Relaxed point defects in La3Al5O12 (Ia-3d)

Each is one defect in a periodic cell, named by the atoms that it adds and removes. Nearby atoms may have rearranged, and its site needn't be the most stable one. Unless it was free, the lattice is the bulk crystal's, which may come from another functional.

One interstitial C atom (Al20CLa12O48, charge +2), loosely relaxed in r2SCAN:
81
Lattice="6.2002 6.2002 -6.2002 6.2002 6.2002 6.2002 6.2002 -6.2002 -6.2002" pbc="T T T"
O 12.035 0.545 -10.609
Al 9.294 -3.077 -9.274
Al 11.019 -0.136 -9.347
O 13.859 2.46 -8.956
O 10.155 1.447 -8.726
C 11.102 2.388 -8.637
Al 12.81 2.659 -7.583
O 8.658 3.486 -7.53
O 8.047 -0.412 -6.791
O 13.025 4.201 -6.699
O 6.77 -4.349 -6.619
O 11.841 1.714 -6.432
Al 9.288 4.62 -6.258
Al 9.311 -1.561 -6.232
La 15.513 4.66 -6.216
La 9.245 1.538 -6.059
O 6.747 1.8 -5.758
O 8.049 5.772 -5.686
O 14.201 6.6 -5.674
O 10.565 -0.456 -5.64
O 8.759 -2.692 -4.961
O 14.977 2.703 -4.889
O 9.837 3.533 -4.936
La 6.342 -3.079 -4.693
Al 6.217 3.099 -4.649
La 12.377 3.12 -4.616
O 6.625 -0.599 -4.378
O 12.039 5.626 -4.399
O 12.798 0.564 -4.331
O 8.856 1.26 -3.653
O 9.817 7.454 -3.697
O 15.93 4.989 -3.615
O 4.934 2.563 -3.521
O 7.498 3.651 -3.54
O 13.573 8.712 -3.535
La 4.649 0.113 -3.163
La 7.851 6.152 -3.195
Al 7.752 -0.048 -3.095
La 10.844 0.006 -3.074
Al 9.307 3.088 -3.095
Al 10.901 6.18 -3.124
La 13.955 6.228 -3.124
O 4.515 -2.641 -2.772
O 11.119 2.545 -2.661
O 13.679 3.707 -2.661
O 8.891 -1.301 -2.555
O 9.777 4.909 -2.557
O 2.675 1.323 -2.517
O 6.616 0.507 -1.84
O 5.873 5.619 -1.822
O 12.011 6.724 -1.837
La 6.244 3.084 -1.55
Al 12.399 3.114 -1.55
La 12.338 9.28 -1.516
O 8.74 2.682 -1.304
O 3.683 3.532 -1.298
O 9.883 8.872 -1.26
O 4.406 -0.501 -0.612
O 8.006 6.739 -0.561
O 10.572 0.457 -0.525
O 11.851 4.375 -0.406
Al 6.203 -0.044 -0.055
La 9.308 4.679 -0.078
Al 0.013 0.007 -0.012
La 3.144 1.528 -0.017
Al 9.26 1.563 -0.016
Al 12.412 6.185 -0.018
Al 9.336 7.777 0.04
Al 6.193 6.143 0.085
O 5.629 1.8 0.39
O 6.76 4.362 0.448
O 11.846 10.579 0.446
O 10.596 6.624 0.549
O 9.676 2.723 1.281
Al 6.12 3.085 1.521
O 8.795 5.063 2.48
O 4.909 3.662 2.673
Al 8.922 3.349 2.926
Al 3.168 3.083 3.069
Al 7.711 6.296 3.144
O 6.619 5.661 4.402

One interstitial C atom (Al20CLa12O48, charge +4), loosely relaxed in r2SCAN:
81
Lattice="6.2002 6.2002 -6.2002 6.2002 6.2002 6.2002 6.2002 -6.2002 -6.2002" pbc="T T T"
O 11.952 0.587 -10.616
Al 10.827 0.094 -9.35
Al 9.427 -2.713 -9.091
O 13.685 2.547 -8.89
O 9.696 1.333 -8.737
Al 12.42 3.099 -7.773
O 8.647 3.873 -7.556
O 8.037 -0.383 -6.782
O 6.787 -4.431 -6.69
O 12.945 4.409 -6.652
O 11.868 1.845 -6.6
Al 12.325 -0.009 -6.399
Al 6.223 -0.053 -6.224
La 9.244 1.598 -6.238
La 15.476 4.677 -6.22
Al 18.548 6.186 -6.179
Al 9.297 -1.466 -6.131
Al 9.313 4.751 -6.139
O 6.705 1.802 -5.733
O 8.013 5.837 -5.656
O 14.198 6.624 -5.671
O 10.591 -0.317 -5.635
O 9.804 3.553 -4.954
O 8.735 -2.604 -4.889
La 6.233 -3.12 -4.696
La 12.182 3.317 -4.686
Al 6.136 3.093 -4.617
O 6.645 -0.571 -4.387
O 11.909 5.69 -4.417
O 13.083 0.694 -4.314
O 8.906 1.274 -3.7
O 15.871 5.042 -3.701
O 9.697 7.492 -3.624
O 4.764 2.616 -3.479
O 7.437 3.616 -3.522
O 13.659 8.826 -3.474
La 4.74 -0.009 -3.195
La 13.891 6.326 -3.159
Al 9.242 -3.053 -3.092
Al 7.784 0.013 -3.118
La 10.884 -0.002 -3.108
Al 9.258 3.063 -3.103
La 7.712 6.157 -3.149
Al 10.802 6.191 -3.097
O 4.94 -2.581 -2.702
O 11.142 2.535 -2.708
O 13.774 3.576 -2.749
O 9.706 4.889 -2.583
O 8.9 -1.243 -2.505
O 6.621 0.587 -1.869
O 5.696 5.643 -1.898
O 11.94 6.73 -1.835
Al 12.453 3.058 -1.59
La 6.237 3.097 -1.518
La 12.19 9.181 -1.487
O 8.73 2.638 -1.314
O 3.668 3.576 -1.179
O 9.755 8.871 -1.208
O 4.345 -0.344 -0.618
O 10.541 0.364 -0.593
O 7.969 6.528 -0.638
O 11.901 4.349 -0.477
Al 9.285 7.573 -0.157
Al 6.206 0.054 -0.059
Al 9.29 1.507 -0.063
La 9.337 4.574 -0.056
La 3.159 1.615 0.169
O 5.665 1.854 0.445
O 6.686 4.456 0.451
O 10.575 6.575 0.505
O 11.767 10.555 0.479
O 9.884 2.585 1.206
O 8.554 8.305 1.444
Al 6.174 3.156 1.577
C 7.979 7.412 2.243
O 9.014 4.777 2.443
O 4.869 3.655 2.693
Al 9.412 3.015 2.944
O 8.536 7.117 3.376
Al 8.027 5.231 3.793
O 6.475 5.464 4.455

One interstitial C atom (Al20CLa12O48), loosely relaxed in r2SCAN:
81
Lattice="6.2002 6.2002 -6.2002 6.2002 6.2002 6.2002 6.2002 -6.2002 -6.2002" pbc="T T T"
Al 12.393 0.005 -12.357
O 11.977 0.57 -10.594
Al 10.816 -0.005 -9.384
Al 15.488 3.102 -9.285
Al 9.404 3.029 -9.229
O 13.714 2.567 -8.888
O 9.725 1.249 -8.75
Al 12.46 3.182 -7.784
O 8.772 3.49 -7.396
O 7.946 -0.431 -6.775
O 11.704 1.957 -6.787
O 6.762 -4.368 -6.615
O 12.988 4.413 -6.613
Al 12.186 0.244 -6.537
Al 9.226 -1.563 -6.269
Al 9.336 4.647 -6.154
La 15.497 4.654 -6.183
La 9.214 1.548 -6.097
O 10.509 -0.433 -5.861
O 6.704 1.812 -5.729
O 8.056 5.773 -5.601
O 14.224 6.646 -5.619
O 8.75 -2.665 -4.946
O 14.903 2.645 -4.903
O 9.854 3.546 -4.858
O 12.51 0.694 -4.809
La 6.21 -3.08 -4.659
La 12.329 3.129 -4.659
Al 6.181 3.095 -4.601
O 6.649 -0.53 -4.363
O 11.97 5.682 -4.362
O 15.889 4.911 -3.677
O 9.726 7.472 -3.66
O 8.897 1.293 -3.62
O 4.914 2.549 -3.466
O 7.463 3.636 -3.479
O 13.669 8.773 -3.473
La 4.714 0.033 -3.077
Al 7.781 0.021 -3.077
La 10.923 -0.045 -3.087
Al 15.441 3.053 -3.104
La 7.776 6.186 -3.129
Al 10.838 6.203 -3.072
La 13.935 6.204 -3.076
Al 9.307 3.104 -3.029
O 5.01 -2.54 -2.698
O 13.641 3.637 -2.682
O 11.108 2.543 -2.639
O 8.885 -1.266 -2.542
O 2.644 1.183 -2.527
O 9.722 4.93 -2.503
O 5.743 5.627 -1.925
O 6.659 0.596 -1.794
O 11.951 6.771 -1.802
Al 12.376 3.102 -1.533
La 6.175 3.163 -1.521
La 12.377 9.285 -1.48
O 3.597 3.491 -1.315
O 8.704 2.725 -1.209
O 9.83 8.877 -1.248
O 7.927 6.676 -0.663
O 4.407 -0.415 -0.521
O 10.571 0.426 -0.539
O 11.802 4.382 -0.41
Al 6.232 0.032 0.021
La 3.089 1.547 0.003
Al 9.304 1.563 0.015
Al 12.355 6.188 -0.001
Al 9.226 7.745 -0.008
La 9.222 4.692 0.157
O 5.686 1.91 0.441
O 11.831 10.569 0.492
O 10.519 6.63 0.558
O 6.691 4.611 0.702
O 9.865 2.65 1.304
Al 6.156 3.105 1.666
C 6.867 5.664 1.768
O 4.866 3.608 2.744
O 9.138 4.773 2.749
Al 7.908 5.89 3.318
O 6.663 5.601 4.546

One interstitial C atom (Al20CLa12O48, charge +1, atomic moments summing to 0.6 μB), loosely relaxed in r2SCAN:
81
Lattice="6.2002 6.2002 -6.2002 6.2002 6.2002 6.2002 6.2002 -6.2002 -6.2002" pbc="T T T"
O 12.043 0.524 -10.616
Al 9.309 -3.081 -9.268
Al 10.983 -0.046 -9.332
O 13.853 2.467 -8.883
O 10.099 1.516 -8.759
C 11.1 2.523 -8.671
Al 12.692 2.741 -7.594
O 8.66 3.516 -7.543
O 8.066 -0.406 -6.789
O 12.984 4.247 -6.67
O 6.762 -4.364 -6.613
O 11.947 1.686 -6.389
Al 9.288 4.626 -6.26
Al 9.311 -1.565 -6.211
Al 6.238 -0.017 -6.201
La 9.333 1.55 -6.153
La 15.507 4.645 -6.202
O 6.777 1.807 -5.768
O 8.049 5.767 -5.672
O 14.191 6.584 -5.689
O 10.576 -0.461 -5.631
O 9.848 3.521 -4.956
O 8.755 -2.694 -4.938
O 14.976 2.683 -4.889
Al 6.219 3.092 -4.656
La 6.279 -3.127 -4.623
La 12.403 3.112 -4.587
O 6.641 -0.587 -4.383
O 12.04 5.63 -4.384
O 12.792 0.557 -4.304
O 8.871 1.26 -3.681
O 9.806 7.454 -3.679
O 15.939 5.002 -3.605
O 4.933 2.561 -3.527
O 7.494 3.652 -3.544
O 13.575 8.709 -3.538
La 4.636 0.054 -3.159
Al 7.755 -0.031 -3.107
La 10.845 0.002 -3.076
Al 9.3 3.079 -3.119
La 7.835 6.161 -3.148
Al 10.898 6.176 -3.117
La 13.979 6.235 -3.136
Al 9.354 9.282 -3.111
O 4.499 -2.478 -2.93
O 11.123 2.546 -2.651
O 13.696 3.695 -2.646
O 9.775 4.899 -2.573
O 8.884 -1.292 -2.539
O 2.681 1.308 -2.51
O 6.61 0.515 -1.851
O 5.847 5.645 -1.823
O 12.021 6.716 -1.835
La 6.225 3.088 -1.555
Al 12.411 3.107 -1.536
La 12.353 9.282 -1.516
O 8.724 2.661 -1.337
O 3.68 3.524 -1.283
O 9.892 8.86 -1.244
O 4.398 -0.482 -0.597
O 10.561 0.434 -0.536
O 8.062 6.63 -0.529
O 11.868 4.37 -0.399
Al 6.199 -0.054 -0.054
Al 9.239 1.538 -0.051
La 9.353 4.645 -0.085
Al 0.012 -0.001 -0.005
La 3.131 1.531 -0.005
Al 9.339 7.745 0.042
Al 6.232 6.13 0.095
O 5.626 1.795 0.395
O 6.748 4.345 0.44
O 11.841 10.569 0.438
O 10.62 6.62 0.558
O 9.644 2.68 1.234
Al 6.117 3.081 1.525
O 8.738 5.054 2.436
O 4.904 3.655 2.681
Al 8.949 3.337 2.9
Al 7.708 6.282 3.156
O 6.616 5.654 4.415

One interstitial C atom (Al20CLa12O48, charge +3, atomic moments summing to 0.7 μB), loosely relaxed in r2SCAN:
81
Lattice="6.2002 6.2002 -6.2002 6.2002 6.2002 6.2002 6.2002 -6.2002 -6.2002" pbc="T T T"
O 11.985 0.495 -10.621
Al 9.292 -3.088 -9.272
Al 10.995 -0.151 -9.311
O 13.826 2.437 -9.101
O 10.848 3.4 -8.804
O 10.023 1.265 -8.579
C 11.074 2.161 -8.346
O 8.652 3.493 -7.503
Al 13.408 2.543 -7.446
O 11.635 2.019 -7.094
O 7.995 -0.431 -6.773
O 6.758 -4.349 -6.607
O 13.278 4.081 -6.608
Al 9.306 -1.535 -6.257
Al 9.324 4.631 -6.262
La 15.57 4.701 -6.137
La 9.081 1.555 -6.021
O 6.688 1.785 -5.77
O 10.566 -0.359 -5.725
O 8.049 5.77 -5.721
O 14.222 6.645 -5.632
O 8.783 -2.657 -4.991
O 9.861 3.532 -4.934
O 15.007 2.709 -4.832
Al 6.195 3.09 -4.655
La 6.182 -3.126 -4.633
La 12.36 3.166 -4.65
O 6.584 -0.595 -4.355
O 12.762 0.595 -4.447
O 12.045 5.632 -4.392
O 9.818 7.461 -3.72
O 8.825 1.261 -3.624
O 7.504 3.637 -3.57
O 15.939 4.946 -3.608
O 4.95 2.521 -3.51
O 13.633 8.73 -3.522
La 7.834 6.125 -3.302
Al 7.737 -0.075 -3.077
La 10.818 0.014 -3.076
La 4.647 0.052 -3.086
Al 9.314 3.095 -3.083
Al 10.896 6.194 -3.119
La 13.971 6.199 -3.087
O 11.111 2.549 -2.681
O 13.638 3.693 -2.687
O 8.9 -1.315 -2.582
O 2.659 1.306 -2.533
O 9.754 4.931 -2.54
O 6.638 0.481 -1.786
O 5.92 5.598 -1.813
O 11.992 6.739 -1.827
La 6.248 3.059 -1.58
Al 12.383 3.108 -1.545
La 12.312 9.29 -1.547
O 8.747 2.706 -1.285
O 3.682 3.545 -1.312
O 9.742 8.887 -1.259
O 4.451 -0.482 -0.566
O 10.58 0.486 -0.56
O 7.818 7.099 -0.557
O 11.801 4.365 -0.405
La 9.303 4.682 -0.062
Al 12.413 0.022 -0.049
Al 6.216 0.068 0.02
La 3.11 1.565 -0.036
Al 9.283 1.582 -0.002
Al 6.153 6.04 0.036
Al 12.374 6.152 -0.011
Al 9.371 7.823 0.116
O 5.652 1.832 0.401
O 6.798 4.37 0.435
O 11.866 10.567 0.414
O 10.543 6.601 0.552
O 9.751 2.741 1.295
Al 6.177 3.091 1.531
O 8.822 5.029 2.501
O 4.93 3.673 2.644
Al 3.16 3.114 2.97
Al 9.03 3.316 2.999
Al 7.697 6.296 3.076
O 6.6 5.685 4.344
